Relaxed structures: Fm-3m Au(111) on P3121 GaPO4(0001)

6 cells of Au(111) on 2 of GaPO4(0001), with [1-21] along [1-210]; the film is strained by −3.8% and −3.8% in the plane and +5.1% along its normal. The learned potential PET-MAD placed the film on the substrate, for up to three pairs of terminations. DFT then relaxed up to 6 Å on each side of the interface, with the rest of the substrate held and the rest of the film rigid, and the same atoms of each slab alone.

The interface (Au30Ga12O48P12), relaxed in r2SCAN+rVV10:
102
Lattice="2.4212 4.1936 0 -7.2635 4.1936 0 0 0 48" pbc="T T F"
O -1.464 2.099 7.353
O -3.895 6.525 7.606
O 0.728 1.826 8.635
Ga -5.223 7.281 8.621
P -0.837 1.949 8.652
O -1.665 5.71 8.721
P -3.115 5.874 8.812
O -3.901 4.631 9.277
O 1.206 4.619 9.293
O -1.217 2.87 9.837
O -3.678 7.025 9.914
Ga -0.253 4.249 10.532
Ga -5.021 4.179 10.622
O -6.046 5.518 11.305
O -1.23 5.543 11.306
O 0.737 3.635 12.01
O -4.097 3.656 12.104
P -3.514 2.301 12.493
P 1.329 2.301 12.493
O -2.047 2.497 12.885
O -4.468 6.691 12.885
O 0.598 1.702 13.698
O -1.823 5.895 13.698
Ga -1.096 1.898 14.331
Ga -3.517 6.092 14.331
O -4.194 4.527 14.964
O 0.649 4.527 14.964
O -1.139 3.021 15.777
O -3.56 7.215 15.777
P -5.078 4.194 16.17
P -0.236 4.194 16.17
O -5.982 5.366 16.562
O -1.139 5.366 16.562
O -4.194 3.86 17.376
O 0.649 3.86 17.376
Ga -3.517 2.295 18.008
Ga 1.325 2.295 18.008
O -1.823 2.492 18.641
O -4.244 6.685 18.641
O 0.374 1.696 19.454
O -2.047 5.89 19.454
P -1.093 1.893 19.847
P -3.514 6.086 19.847
O -4.077 4.718 20.24
O 0.765 4.718 20.24
O -1.246 2.825 21.053
O -3.667 7.018 21.053
Ga -5.071 4.194 21.686
Ga -0.229 4.194 21.686
O -6.089 5.562 22.319
O -1.246 5.562 22.319
O -4.077 3.67 23.132
O 0.765 3.67 23.132
P -3.555 2.288 23.542
P -5.935 6.492 23.533
O -2.089 2.487 23.98
O -4.482 6.71 23.963
O 0.576 1.68 24.724
O -1.884 5.864 24.724
Ga -1.117 1.731 25.307
Ga -3.562 6.074 25.427
O 0.71 4.291 25.855
O -4.418 4.55 25.906
O -1.123 2.872 26.868
O -3.381 7.008 26.971
P -0.017 4.014 27.187
P -5.028 4.12 27.266
O -0.883 5.255 27.519
O -5.892 5.122 27.962
O -3.785 3.803 28.176
Ga -2.496 2.522 28.327
O 0.908 3.624 28.276
Au -6.278 5.25 30.309
Au -1.446 2.463 30.528
Au 0.991 3.853 30.561
Au -1.461 5.263 30.614
Au -3.858 6.651 30.571
Au -3.892 3.882 30.719
Au 0.144 2.372 32.927
Au -4.708 7.993 32.982
Au -2.269 3.772 33.093
Au -4.727 5.189 33.05
Au 0.15 5.162 33.056
Au -2.288 6.569 33.092
Au -0.743 0.836 35.504
Au -3.164 2.234 35.504
Au -5.585 3.631 35.504
Au -0.743 3.631 35.504
Au -3.164 5.029 35.504
Au -5.585 6.427 35.504
Au -1.547 2.235 38.012
Au -3.968 3.633 38.012
Au 0.874 3.633 38.012
Au -6.39 5.031 38.012
Au -1.547 5.031 38.012
Au -3.968 6.429 38.012
Au 0.064 2.233 40.583
Au -2.358 3.631 40.583
Au -4.779 5.029 40.583
Au 0.064 5.029 40.583
Au -2.358 6.427 40.583
Au -4.779 7.825 40.583

The strained slab of Fm-3m Au(111) alone (Au30), relaxed in r2SCAN+rVV10:
30
Lattice="2.4212 4.1936 0 -7.2635 4.1936 0 0 0 24" pbc="T T F"
Au -1.415 2.507 7.037
Au -3.836 3.904 7.037
Au 1.006 3.904 7.038
Au -6.258 5.302 7.038
Au -1.415 5.302 7.037
Au -3.836 6.7 7.038
Au 0.185 2.459 9.556
Au -2.236 3.857 9.555
Au -4.657 5.255 9.555
Au 0.185 5.255 9.556
Au -2.236 6.653 9.556
Au -4.657 8.05 9.556
Au -0.661 0.976 12.006
Au -3.082 2.374 12.006
Au -5.503 3.772 12.006
Au -0.661 3.772 12.006
Au -3.082 5.169 12.006
Au -5.503 6.567 12.006
Au -1.465 2.375 14.514
Au -3.886 3.773 14.514
Au 0.957 3.773 14.514
Au -6.307 5.171 14.514
Au -1.465 5.171 14.514
Au -3.886 6.569 14.514
Au 0.146 2.373 17.085
Au -2.275 3.771 17.085
Au -4.696 5.169 17.085
Au 0.146 5.169 17.085
Au -2.275 6.567 17.085
Au -4.696 7.965 17.085
